Relaxed structures from a DFT study of As on Si's site next to interstitial F in SiC (P63mc)

They can include metastable forms and reference structures, such as a clean host or a free molecule. Learned potentials proposed many of the starting structures, and made any amorphous part.

A periodic cell (AsC80FSi79, charge +2), relaxed in HSE06:
161
Lattice="-6.1457 10.6446 0 7.6821 -2.6612 -10.0564 -12.2914 -5.3223 0" pbc="T T T"
Si -0.007 -5.326 -10.053
Si -1.535 -2.662 -10.053
Si -6.146 0.001 -10.054
Si 0.004 -0.002 -10.052
Si -4.618 2.659 -10.052
Si -3.075 -0.002 -10.049
Si -1.56 2.646 -10.047
Si 1.562 2.65 -10.047
F -10.824 2.287 -9.101
C -6.143 -5.328 -8.18
C -3.075 -5.33 -8.176
C -7.688 -2.655 -8.175
C -4.614 -2.662 -8.176
C -1.535 -2.66 -8.171
C 1.541 -2.66 -8.174
C 4.636 -2.66 -8.172
C -9.235 0.033 -8.171
C -6.154 0.006 -8.171
C -3.075 0.002 -8.168
C 0.002 0.004 -8.171
C 3.078 0 -8.171
C -7.703 2.665 -8.161
C -4.613 2.666 -8.17
C -1.535 2.667 -8.171
C 1.537 2.673 -8.168
C -6.148 5.321 -8.17
C -3.07 5.326 -8.178
C 0.014 5.354 -8.134
C -10.753 2.675 -7.685
Si -3.075 -3.544 -7.554
Si -3.072 7.1 -7.55
Si -4.608 -6.12 -7.459
Si 0 -3.55 -7.549
Si -6.152 -3.541 -7.546
Si -7.685 -0.884 -7.542
Si -4.617 -0.887 -7.549
Si -1.536 -0.884 -7.548
Si 1.536 -0.884 -7.548
Si 4.612 -0.882 -7.536
Si -6.145 1.778 -7.538
Si -3.081 1.775 -7.545
Si 0.001 1.773 -7.545
Si 3.076 1.775 -7.544
Si -7.682 4.438 -7.53
Si -4.614 4.437 -7.54
Si -1.555 4.429 -7.536
Si 1.557 4.436 -7.518
Si -9.143 1.749 -7.383
Si -0.075 7.092 -7.36
C -6.154 -3.556 -5.655
C -3.086 -3.559 -5.668
C -9.22 -3.547 -5.658
C -4.622 -0.893 -5.663
C -1.539 -0.887 -5.655
C 1.536 -0.886 -5.656
C -3.076 1.776 -5.66
C 0 1.777 -5.654
C -4.607 4.437 -5.651
C -1.534 4.442 -5.658
C -6.147 7.093 -5.662
C -3.064 7.094 -5.666
C -7.675 -6.218 -5.649
C -10.757 -0.872 -5.641
C -7.689 -0.889 -5.65
C -6.146 1.777 -5.646
C -10.757 4.441 -5.591
C -7.685 4.432 -5.638
C -12.323 1.757 -5.53
C -9.19 1.76 -5.54
Si -1.552 -2.673 -5.074
Si -3.089 -0.003 -5.063
Si 3.081 -0.002 -5.051
Si -1.541 2.668 -5.054
Si -4.599 7.974 -5.068
Si -6.155 -5.318 -5.004
Si -7.685 -2.664 -5.03
Si -4.619 -2.666 -5.043
Si -12.299 -0.019 -4.982
Si -9.209 -0.016 -4.982
Si -6.15 0 -5.031
Si 0 0.003 -5.049
Si -13.851 2.666 -4.984
Si -10.753 2.656 -4.963
Si -7.659 2.667 -4.982
Si -4.608 2.663 -5.03
Si 1.539 2.67 -5.046
Si -9.212 5.325 -5.01
Si -6.143 5.322 -5.033
Si -3.074 5.325 -5.032
C -9.199 -5.329 -3.172
C -4.619 -2.667 -3.152
C -10.751 -2.641 -3.171
C -3.099 -0.007 -3.183
C -1.54 2.682 -3.179
C -7.711 7.96 -3.192
C -4.584 7.964 -3.196
C -7.685 -2.664 -3.143
C -12.292 -0.01 -3.114
C -9.218 -0.007 -3.113
C -6.152 -0.002 -3.143
C -0.001 -0.002 -3.118
C -13.836 2.665 -3.116
C -10.756 2.66 -3.101
C -7.671 2.666 -3.111
C -4.608 2.662 -3.143
C -12.294 5.321 -3.127
C -9.22 5.317 -3.129
C -6.141 5.321 -3.143
C -3.069 5.323 -3.146
Si -6.144 8.787 -2.666
Si -10.689 -4.398 -2.598
Si -3.087 -1.776 -2.568
Si -1.604 0.924 -2.609
Si -7.677 -4.434 -2.509
Si -12.291 -1.779 -2.516
Si -9.213 -1.774 -2.504
Si -6.152 -1.775 -2.519
Si -13.829 0.886 -2.502
Si -10.754 0.88 -2.49
Si -7.68 0.886 -2.5
Si -4.622 0.888 -2.523
Si -12.295 3.55 -2.492
Si -9.214 3.545 -2.494
Si -6.137 3.549 -2.503
Si -15.367 3.551 -2.522
Si -3.075 3.553 -2.52
Si -10.758 6.207 -2.512
Si -7.683 6.194 -2.544
Si -4.601 6.203 -2.525
C -6.119 8.797 -0.815
C -10.716 -4.411 -0.714
Si 0.003 0.015 -0.686
C -1.576 0.915 -0.731
C -9.243 8.885 -0.652
C -12.29 -1.778 -0.628
C -9.222 -1.779 -0.616
C -6.149 -1.775 -0.626
C -13.828 0.889 -0.617
C -10.754 0.885 -0.609
C -7.679 0.887 -0.614
C -4.605 0.883 -0.624
C -12.293 3.55 -0.609
C -9.215 3.548 -0.61
C -3.067 3.548 -0.626
C -15.369 3.554 -0.63
C -6.139 3.551 -0.614
C -13.837 6.206 -0.616
C -10.758 6.209 -0.621
C -7.683 6.186 -0.63
C -4.603 6.213 -0.625
Si -13.819 -2.654 -0.016
Si -10.762 -2.658 -0.009
Si -15.358 -0.001 -0.001
Si -12.292 0.001 0
Si -6.147 -0.001 0
Si -3.068 0.019 -0.01
Si -16.877 2.66 -0.016
Si -4.602 2.661 0.001
Si -15.372 5.316 0
Si -10.784 7.972 0.001
As -7.678 7.995 -0.02

A periodic cell (AsC80FSi79), relaxed in HSE06:
161
Lattice="-6.1457 10.6446 0 7.6821 -2.6612 -10.0564 -12.2914 -5.3223 0" pbc="T T T"
Si -3.073 -5.321 -10.051
Si 0 -5.317 -10.052
Si -1.536 -2.661 -10.055
Si -6.15 -0.002 -10.052
Si -3.069 0 -10.053
Si -7.685 2.663 -10.052
Si -1.53 2.661 -10.051
Si 1.538 2.66 -10.054
Si -3.071 5.323 -10.054
Si 0.002 5.324 -10.052
Si -4.608 2.661 -10.049
C -3.07 -5.32 -8.171
C -6.147 -5.237 -8.232
C -1.541 -2.658 -8.17
C 1.519 -2.66 -8.174
C 4.539 -2.704 -8.233
C -7.692 -2.649 -8.173
C -4.6 -2.643 -8.172
C -9.215 -0.01 -8.172
C -6.146 0.001 -8.169
C -3.071 0.006 -8.17
C -0.002 0.001 -8.171
C 3.068 0 -8.177
C -10.688 2.618 -8.23
C -7.666 2.663 -8.169
C -4.607 2.657 -8.169
C -1.535 2.661 -8.169
C 1.537 2.661 -8.169
C -6.146 5.323 -8.169
C -3.08 5.308 -8.172
C -0.001 5.32 -8.172
Si -4.629 -6.226 -7.566
Si -6.147 -3.519 -7.589
Si 4.625 -0.905 -7.568
Si -9.202 1.764 -7.561
Si -3.094 7.085 -7.563
Si -3.074 -3.551 -7.545
Si -0.007 -3.546 -7.544
Si -7.687 -0.885 -7.547
Si -4.605 -0.878 -7.546
Si -1.536 -0.885 -7.544
Si 1.537 -0.884 -7.547
Si -6.142 1.775 -7.542
Si -3.069 1.777 -7.542
Si 0 1.775 -7.544
Si 3.069 1.768 -7.546
Si -7.686 4.439 -7.543
Si -4.612 4.431 -7.543
Si -1.532 4.438 -7.542
Si 1.53 4.437 -7.543
Si -0.002 7.116 -7.542
F -12.293 3.567 -6.884
C -6.147 -3.511 -5.667
C -7.683 -0.885 -5.654
C -4.613 -0.882 -5.653
C -1.54 -0.882 -5.652
C 1.523 -0.885 -5.65
C -9.21 1.771 -5.659
C -6.146 1.775 -5.652
C -3.077 1.772 -5.652
C -0.003 1.775 -5.652
C -4.609 4.434 -5.653
C -6.147 7.098 -5.653
C -3.083 7.092 -5.662
C -7.778 -6.191 -5.616
C -9.226 -3.542 -5.649
C -3.066 -3.536 -5.648
C -10.754 -0.894 -5.649
C -12.294 1.701 -5.606
C -7.672 4.438 -5.648
C -1.542 4.423 -5.649
C -10.662 4.457 -5.614
As -6.147 -5.318 -5.017
Si -1.529 -2.652 -5.031
Si -7.705 -2.644 -5.025
Si -4.589 -2.643 -5.026
Si -9.222 0 -5.032
Si -6.149 0.004 -5.03
Si -3.074 0.003 -5.029
Si -0.009 0.004 -5.029
Si 3.02 0.027 -4.995
Si -10.747 2.629 -5.015
Si -7.68 2.662 -5.03
Si -4.61 2.662 -5.032
Si -1.541 2.656 -5.029
Si 1.531 2.665 -5.03
Si -6.137 5.325 -5.029
Si -3.072 5.319 -5.034
Si -0.003 5.286 -5.003
Si -9.166 5.353 -4.993
Si -1.548 7.95 -5.016
Si -4.61 7.984 -5.032
C -4.613 2.662 -3.152
C -9.232 -5.315 -3.121
C -10.756 -2.661 -3.146
C -7.684 -2.661 -3.143
C -4.611 -2.662 -3.146
C -12.292 -0.014 -3.124
C -9.22 0 -3.145
C -6.15 -0.001 -3.148
C -3.077 -0.001 -3.146
C -0.003 0.001 -3.144
C -13.833 2.658 -3.132
C -10.751 2.659 -3.133
C -7.683 2.662 -3.144
C -1.539 2.659 -3.144
C -12.292 5.327 -3.097
C -9.203 5.332 -3.119
C -6.142 5.324 -3.144
C -3.073 5.323 -3.148
C -7.679 7.984 -3.149
C -4.608 7.983 -3.147
Si -10.764 -4.428 -2.504
Si -7.706 -4.422 -2.491
Si -12.291 -1.781 -2.508
Si -9.224 -1.771 -2.511
Si -6.146 -1.77 -2.511
Si -3.067 -1.775 -2.518
Si -13.829 0.877 -2.507
Si -10.755 0.879 -2.507
Si -7.684 0.888 -2.514
Si -4.614 0.89 -2.521
Si -1.54 0.886 -2.511
Si -15.371 3.548 -2.505
Si -12.292 3.522 -2.497
Si -9.212 3.549 -2.505
Si -6.144 3.549 -2.515
Si -3.077 3.548 -2.522
Si -10.73 6.223 -2.492
Si -7.667 6.216 -2.5
Si -4.606 6.209 -2.515
Si -6.145 8.869 -2.519
C -10.75 -4.428 -0.627
C -12.283 -1.772 -0.629
C -9.217 -1.773 -0.623
C -6.145 -1.774 -0.623
C -13.828 0.886 -0.618
C -10.753 0.889 -0.62
C -7.685 0.888 -0.625
C -4.619 0.891 -0.639
C -1.538 0.886 -0.623
C -15.366 3.549 -0.617
C -12.292 3.548 -0.616
C -9.217 3.549 -0.618
C -6.147 3.55 -0.626
C -3.082 3.553 -0.639
C -13.825 6.211 -0.614
C -10.754 6.207 -0.616
C -7.677 6.211 -0.616
C -4.609 6.21 -0.626
C -9.219 8.859 -0.638
C -6.145 8.862 -0.638
Si -12.288 0 -0.003
Si -6.148 0.004 -0.003
Si -3.09 -0.01 -0.022
Si -7.68 2.662 0.001
Si -4.612 2.661 -0.004
Si -1.539 2.678 -0.024
Si -3.079 5.321 -0.005
Si -4.614 7.981 0
Si -6.134 10.634 -0.018

A periodic cell (AsC80FSi79, charge +2), relaxed in DD-r2SCAN (15.1% exact exchange):
161
Lattice="-6.1389 10.6329 0 7.6736 -2.6582 -10.0476 -12.2778 -5.3164 0" pbc="T T T"
Si -0.007 -5.321 -10.043
Si -4.605 -2.657 -10.046
Si -1.534 -2.659 -10.042
Si 1.533 -2.659 -10.046
Si -6.139 0 -10.043
Si -3.072 -0.003 -10.039
Si 0.004 -0.002 -10.042
Si 3.077 0 -10.046
Si -1.558 2.643 -10.037
Si 1.56 2.647 -10.037
Si -4.614 2.656 -10.041
Si -3.099 5.305 -10.045
F -10.818 2.287 -9.096
C -6.136 -5.322 -8.171
C -3.072 -5.324 -8.168
C -7.679 -2.653 -8.167
C -4.609 -2.659 -8.167
C -1.533 -2.658 -8.163
C 1.54 -2.657 -8.165
C 4.632 -2.657 -8.163
C -9.225 0.033 -8.163
C -6.147 0.006 -8.163
C -3.072 0.002 -8.16
C 0.002 0.003 -8.163
C 3.075 -0.001 -8.163
C -7.695 2.661 -8.153
C -4.608 2.663 -8.162
C -1.533 2.664 -8.163
C 1.535 2.67 -8.16
C -6.141 5.315 -8.162
C -3.067 5.32 -8.169
C 0.014 5.348 -8.124
C -10.741 2.673 -7.671
Si -4.603 -6.112 -7.451
Si -6.145 -3.537 -7.538
Si -3.072 -3.54 -7.546
Si 0 -3.547 -7.541
Si -7.676 -0.884 -7.534
Si -4.611 -0.886 -7.541
Si -1.535 -0.884 -7.541
Si 1.535 -0.884 -7.54
Si 4.607 -0.881 -7.528
Si -6.138 1.776 -7.53
Si -3.078 1.772 -7.537
Si 0.001 1.771 -7.537
Si 3.072 1.773 -7.535
Si -7.674 4.433 -7.522
Si -4.609 4.431 -7.532
Si -1.554 4.423 -7.527
Si 1.556 4.431 -7.51
Si -3.069 7.092 -7.542
Si -9.133 1.747 -7.378
Si -0.074 7.084 -7.353
C -3.083 -3.554 -5.661
C -9.21 -3.543 -5.652
C -4.616 -0.892 -5.657
C -3.073 1.774 -5.653
C -1.532 4.436 -5.651
C -6.141 7.085 -5.656
C -3.061 7.086 -5.659
C -7.667 -6.211 -5.642
C -6.147 -3.552 -5.648
C -10.745 -0.872 -5.635
C -7.68 -0.888 -5.643
C -1.537 -0.886 -5.649
C 1.534 -0.885 -5.65
C -6.139 1.775 -5.64
C 0 1.775 -5.648
C -10.745 4.437 -5.585
C -7.676 4.427 -5.632
C -4.602 4.432 -5.645
C -12.309 1.755 -5.525
C -9.18 1.758 -5.536
Si -1.55 -2.67 -5.067
Si -3.085 -0.003 -5.056
Si -4.594 7.965 -5.062
Si -6.149 -5.312 -4.998
Si -7.676 -2.661 -5.024
Si -4.614 -2.663 -5.037
Si -12.286 -0.019 -4.977
Si -9.199 -0.016 -4.977
Si -6.143 -0.001 -5.024
Si 0 0.002 -5.044
Si 3.077 -0.002 -5.044
Si -13.836 2.663 -4.979
Si -10.741 2.653 -4.956
Si -7.651 2.664 -4.977
Si -4.603 2.66 -5.024
Si -1.539 2.664 -5.047
Si 1.537 2.666 -5.04
Si -9.202 5.319 -5.004
Si -6.136 5.316 -5.028
Si -3.07 5.318 -5.026
C -9.19 -5.323 -3.168
C -10.739 -2.64 -3.166
C -3.095 -0.007 -3.179
C -1.539 2.678 -3.174
C -7.701 7.951 -3.188
C -4.58 7.955 -3.192
C -7.676 -2.662 -3.139
C -4.613 -2.664 -3.148
C -12.279 -0.01 -3.111
C -9.208 -0.007 -3.11
C -6.145 -0.002 -3.139
C -0.001 -0.003 -3.115
C -13.821 2.662 -3.112
C -10.744 2.656 -3.097
C -7.663 2.663 -3.108
C -4.603 2.659 -3.139
C -12.281 5.315 -3.123
C -9.21 5.311 -3.125
C -6.135 5.315 -3.139
C -3.065 5.317 -3.142
Si -6.137 8.777 -2.661
Si -10.679 -4.395 -2.592
Si -3.083 -1.774 -2.564
Si -1.601 0.922 -2.604
Si -7.669 -4.43 -2.505
Si -12.277 -1.777 -2.513
Si -9.203 -1.772 -2.501
Si -6.145 -1.773 -2.515
Si -13.814 0.884 -2.498
Si -10.742 0.879 -2.486
Si -7.672 0.885 -2.497
Si -4.617 0.886 -2.519
Si -15.35 3.547 -2.518
Si -12.282 3.546 -2.489
Si -9.204 3.541 -2.491
Si -6.131 3.545 -2.5
Si -3.072 3.549 -2.517
Si -10.746 6.2 -2.508
Si -7.675 6.187 -2.541
Si -4.596 6.196 -2.521
C -6.112 8.787 -0.813
C -10.706 -4.407 -0.71
Si 0.002 0.013 -0.679
C -1.574 0.913 -0.729
C -9.233 8.875 -0.65
C -12.276 -1.776 -0.627
C -9.212 -1.777 -0.614
C -6.143 -1.773 -0.624
C -13.813 0.887 -0.615
C -10.742 0.884 -0.607
C -7.67 0.885 -0.612
C -4.6 0.881 -0.622
C -15.352 3.55 -0.628
C -12.28 3.545 -0.608
C -9.205 3.544 -0.609
C -6.132 3.547 -0.613
C -3.063 3.544 -0.624
C -13.823 6.198 -0.614
C -10.746 6.202 -0.619
C -7.674 6.179 -0.628
C -4.598 6.205 -0.623
Si -13.803 -2.652 -0.015
Si -10.75 -2.655 -0.008
Si -15.34 -0.001 0.001
Si -3.064 0.019 -0.008
Si -16.859 2.657 -0.015
Si -15.356 5.309 0.001
As -7.669 7.986 -0.018

A periodic cell (AsC80FSi79), relaxed in DD-r2SCAN (15.1% exact exchange):
161
Lattice="-6.1389 10.6329 0 7.6736 -2.6582 -10.0476 -12.2778 -5.3164 0" pbc="T T T"
Si -3.07 -5.316 -10.042
Si 0 -5.312 -10.042
Si -1.535 -2.658 -10.045
Si -6.144 -0.003 -10.043
Si -3.065 -0.001 -10.043
Si 0.002 0 -10.046
Si -7.677 2.66 -10.042
Si -4.603 2.657 -10.04
Si -1.528 2.658 -10.042
Si 1.536 2.657 -10.045
Si -3.068 5.316 -10.045
Si 0.001 5.318 -10.043
C -3.067 -5.315 -8.164
C -6.14 -5.23 -8.227
C -1.54 -2.656 -8.163
C 1.517 -2.658 -8.166
C 4.532 -2.703 -8.227
C -7.684 -2.647 -8.166
C -4.595 -2.641 -8.165
C -9.205 -0.011 -8.165
C -6.139 0 -8.162
C -3.067 0.005 -8.163
C -0.002 0 -8.164
C 3.065 0 -8.17
C -10.675 2.614 -8.224
C -7.658 2.66 -8.162
C -4.602 2.654 -8.162
C -1.533 2.658 -8.162
C 1.535 2.657 -8.162
C -6.139 5.317 -8.162
C -3.077 5.301 -8.165
C -0.001 5.314 -8.165
Si -4.626 -6.221 -7.56
Si -6.14 -3.516 -7.583
Si 4.622 -0.905 -7.562
Si -9.192 1.761 -7.555
Si -3.091 7.077 -7.557
Si -3.071 -3.548 -7.538
Si -0.007 -3.543 -7.537
Si -7.679 -0.885 -7.54
Si -4.6 -0.878 -7.539
Si -1.535 -0.885 -7.537
Si 1.536 -0.884 -7.54
Si -6.135 1.772 -7.535
Si -3.066 1.774 -7.535
Si 0 1.772 -7.537
Si 3.066 1.765 -7.54
Si -7.678 4.433 -7.537
Si -4.607 4.426 -7.536
Si -1.53 4.432 -7.535
Si 1.528 4.432 -7.536
Si -0.002 7.11 -7.535
F -12.28 3.562 -6.888
C -6.14 -3.507 -5.662
C -9.201 1.769 -5.653
C -3.08 7.083 -5.656
C -7.769 -6.186 -5.61
C -9.216 -3.539 -5.643
C -3.063 -3.533 -5.643
C -10.742 -0.893 -5.644
C -7.675 -0.885 -5.648
C -4.608 -0.882 -5.648
C -1.539 -0.882 -5.647
C 1.522 -0.885 -5.645
C -12.28 1.7 -5.601
C -6.14 1.772 -5.647
C -3.073 1.769 -5.647
C -0.003 1.772 -5.646
C -7.664 4.433 -5.643
C -4.604 4.428 -5.648
C -1.54 4.418 -5.644
C -10.651 4.45 -5.609
C -6.141 7.09 -5.647
As -6.141 -5.312 -5.01
Si -7.697 -2.642 -5.02
Si -4.584 -2.64 -5.021
Si -1.528 -2.65 -5.026
Si -9.212 -0.001 -5.027
Si -6.142 0.003 -5.026
Si -3.071 0.003 -5.025
Si -0.009 0.003 -5.024
Si 3.017 0.026 -4.99
Si -10.734 2.625 -5.009
Si -7.672 2.658 -5.025
Si -4.606 2.658 -5.027
Si -1.539 2.653 -5.024
Si 1.529 2.661 -5.025
Si -9.157 5.346 -4.989
Si -6.13 5.318 -5.025
Si -3.069 5.312 -5.029
Si -0.003 5.28 -4.999
Si -1.547 7.94 -5.009
Si -4.605 7.974 -5.028
C -9.221 -5.31 -3.119
C -10.744 -2.659 -3.143
C -7.675 -2.658 -3.14
C -4.606 -2.66 -3.143
C -12.279 -0.015 -3.121
C -9.21 -0.001 -3.142
C -6.143 -0.002 -3.145
C -3.073 -0.002 -3.144
C -0.003 0 -3.141
C -13.818 2.654 -3.129
C -10.739 2.655 -3.129
C -7.674 2.659 -3.141
C -4.608 2.658 -3.149
C -1.537 2.655 -3.141
C -12.279 5.321 -3.093
C -9.193 5.325 -3.117
C -6.136 5.317 -3.141
C -3.07 5.316 -3.145
C -7.671 7.974 -3.146
C -4.603 7.974 -3.144
Si -10.752 -4.424 -2.502
Si -7.698 -4.417 -2.489
Si -12.277 -1.779 -2.506
Si -9.214 -1.77 -2.509
Si -6.139 -1.769 -2.509
Si -3.064 -1.774 -2.515
Si -13.813 0.875 -2.504
Si -10.744 0.877 -2.504
Si -7.675 0.886 -2.512
Si -4.609 0.888 -2.518
Si -1.538 0.885 -2.508
Si -15.354 3.543 -2.502
Si -12.279 3.517 -2.493
Si -9.202 3.544 -2.502
Si -6.138 3.545 -2.512
Si -3.074 3.544 -2.519
Si -10.718 6.215 -2.489
Si -7.659 6.209 -2.498
Si -4.601 6.202 -2.513
Si -6.138 8.859 -2.516
C -10.738 -4.424 -0.627
C -12.27 -1.77 -0.629
C -9.207 -1.771 -0.622
C -6.138 -1.773 -0.622
C -13.813 0.884 -0.617
C -10.741 0.887 -0.619
C -7.677 0.887 -0.624
C -4.614 0.889 -0.639
C -1.537 0.885 -0.623
C -15.349 3.545 -0.616
C -12.278 3.543 -0.616
C -9.207 3.545 -0.617
C -6.141 3.545 -0.625
C -3.078 3.549 -0.639
C -13.81 6.203 -0.614
C -10.742 6.2 -0.615
C -7.668 6.203 -0.616
C -4.604 6.202 -0.625
C -9.209 8.849 -0.637
C -6.138 8.852 -0.637
Si -12.275 -0.001 -0.002
Si -6.141 0.003 -0.002
Si -3.087 -0.011 -0.022
Si -4.606 2.657 -0.003
Si -1.537 2.675 -0.024
Si -3.075 5.315 -0.005
Si -4.609 7.972 0
Si -6.127 10.622 -0.018

A periodic cell (AsC80FSi79, charge +2), relaxed in r2SCAN:
161
Lattice="-6.1558 10.6621 0 7.6947 -2.6655 -10.0771 -12.3115 -5.3311 0" pbc="T T T"
Si -0.007 -5.336 -10.072
Si -7.688 -2.667 -10.076
Si -4.618 -2.664 -10.076
Si -1.538 -2.666 -10.072
Si 1.538 -2.667 -10.075
Si -6.156 0 -10.073
Si -3.081 -0.002 -10.069
Si 0.004 -0.002 -10.071
Si 3.086 0 -10.075
Si -1.563 2.65 -10.066
Si -7.703 2.658 -10.076
Si -4.627 2.663 -10.071
Si 1.565 2.654 -10.066
Si -3.108 5.319 -10.074
F -10.845 2.276 -9.124
C -6.153 -5.336 -8.196
C -3.08 -5.338 -8.192
C -7.7 -2.659 -8.191
C -4.622 -2.666 -8.192
C -1.537 -2.665 -8.187
C 1.544 -2.664 -8.19
C 4.644 -2.664 -8.187
C -9.251 0.034 -8.187
C -6.164 0.006 -8.187
C -3.08 0.002 -8.185
C 0.002 0.004 -8.188
C 3.083 0 -8.187
C -7.716 2.669 -8.177
C -4.621 2.67 -8.186
C -1.538 2.671 -8.187
C 1.54 2.677 -8.184
C -6.158 5.329 -8.186
C -3.076 5.334 -8.193
C 0.014 5.363 -8.143
C -10.771 2.684 -7.683
Si 0 -3.556 -7.564
Si -6.162 -3.546 -7.56
Si -3.08 -3.549 -7.568
Si -7.697 -0.886 -7.556
Si -4.624 -0.888 -7.563
Si -1.539 -0.886 -7.563
Si 1.539 -0.886 -7.563
Si -6.156 1.781 -7.552
Si -3.086 1.777 -7.559
Si 0.001 1.777 -7.559
Si 3.081 1.778 -7.558
Si -4.622 4.443 -7.554
Si -3.077 7.111 -7.564
Si -4.616 -6.127 -7.476
Si 4.62 -0.884 -7.55
Si -7.695 4.445 -7.544
Si -1.559 4.435 -7.549
Si 1.56 4.443 -7.532
Si -9.159 1.753 -7.398
Si -0.074 7.105 -7.374
C -7.689 -6.228 -5.659
C -9.235 -3.553 -5.668
C -6.164 -3.562 -5.665
C -3.091 -3.564 -5.679
C -10.775 -0.874 -5.65
C -7.701 -0.891 -5.66
C -4.629 -0.894 -5.673
C -1.542 -0.888 -5.667
C 1.539 -0.888 -5.667
C -6.156 1.779 -5.656
C -3.081 1.779 -5.67
C 0 1.78 -5.666
C -4.615 4.444 -5.662
C -1.537 4.448 -5.667
C -6.158 7.105 -5.674
C -3.069 7.105 -5.676
C -9.205 1.762 -5.551
C -10.775 4.449 -5.602
C -7.697 4.439 -5.649
C -12.344 1.759 -5.541
Si -4.626 -2.67 -5.051
Si -1.554 -2.678 -5.083
Si -3.094 -0.003 -5.071
Si 0 0.003 -5.06
Si 3.085 -0.002 -5.059
Si -1.544 2.671 -5.061
Si 1.541 2.673 -5.054
Si -4.607 7.987 -5.077
Si -6.166 -5.327 -5.013
Si -7.697 -2.668 -5.039
Si -12.32 -0.019 -4.991
Si -9.224 -0.016 -4.991
Si -6.16 -0.001 -5.039
Si -13.874 2.67 -4.993
Si -10.77 2.659 -4.97
Si -7.672 2.671 -4.991
Si -4.616 2.667 -5.039
Si -9.227 5.334 -5.019
Si -6.153 5.33 -5.042
Si -3.079 5.333 -5.041
C -9.215 -5.338 -3.177
C -4.626 -2.671 -3.158
C -10.769 -2.647 -3.175
C -3.103 -0.007 -3.188
C -1.543 2.685 -3.183
C -3.074 5.331 -3.152
C -7.723 7.973 -3.199
C -4.592 7.976 -3.202
C -7.697 -2.669 -3.148
C -12.313 -0.01 -3.12
C -9.233 -0.007 -3.119
C -6.162 -0.002 -3.149
C -0.001 -0.003 -3.127
C -13.859 2.669 -3.122
C -10.774 2.664 -3.106
C -7.684 2.67 -3.117
C -4.616 2.666 -3.148
C -12.315 5.33 -3.133
C -9.235 5.326 -3.135
C -6.152 5.329 -3.149
Si -6.154 8.802 -2.671
Si -10.709 -4.407 -2.6
Si -3.091 -1.779 -2.573
Si -1.605 0.924 -2.611
Si -7.69 -4.442 -2.513
Si -12.311 -1.782 -2.52
Si -9.228 -1.777 -2.508
Si -6.162 -1.778 -2.522
Si -13.852 0.887 -2.506
Si -10.772 0.881 -2.494
Si -7.692 0.887 -2.504
Si -4.629 0.889 -2.526
Si -15.392 3.556 -2.526
Si -12.316 3.555 -2.496
Si -9.229 3.55 -2.498
Si -6.148 3.554 -2.507
Si -3.08 3.559 -2.524
Si -10.776 6.217 -2.516
Si -7.696 6.204 -2.55
Si -4.609 6.213 -2.529
C -6.125 8.812 -0.82
C -10.735 -4.418 -0.712
Si 0.003 0.015 -0.68
C -1.577 0.916 -0.73
C -9.261 8.901 -0.653
C -12.31 -1.781 -0.629
C -9.237 -1.782 -0.616
C -6.16 -1.778 -0.626
C -13.851 0.89 -0.617
C -10.772 0.887 -0.609
C -7.691 0.888 -0.614
C -4.612 0.884 -0.624
C -15.394 3.559 -0.63
C -12.314 3.555 -0.61
C -9.23 3.554 -0.611
C -6.149 3.557 -0.615
C -3.071 3.554 -0.626
C -13.861 6.215 -0.616
C -10.776 6.219 -0.621
C -7.696 6.192 -0.631
C -4.61 6.222 -0.625
Si -13.841 -2.659 -0.014
Si -10.78 -2.662 -0.008
Si -3.072 0.019 -0.007
Si -16.905 2.664 -0.015
As -7.69 8.008 -0.018
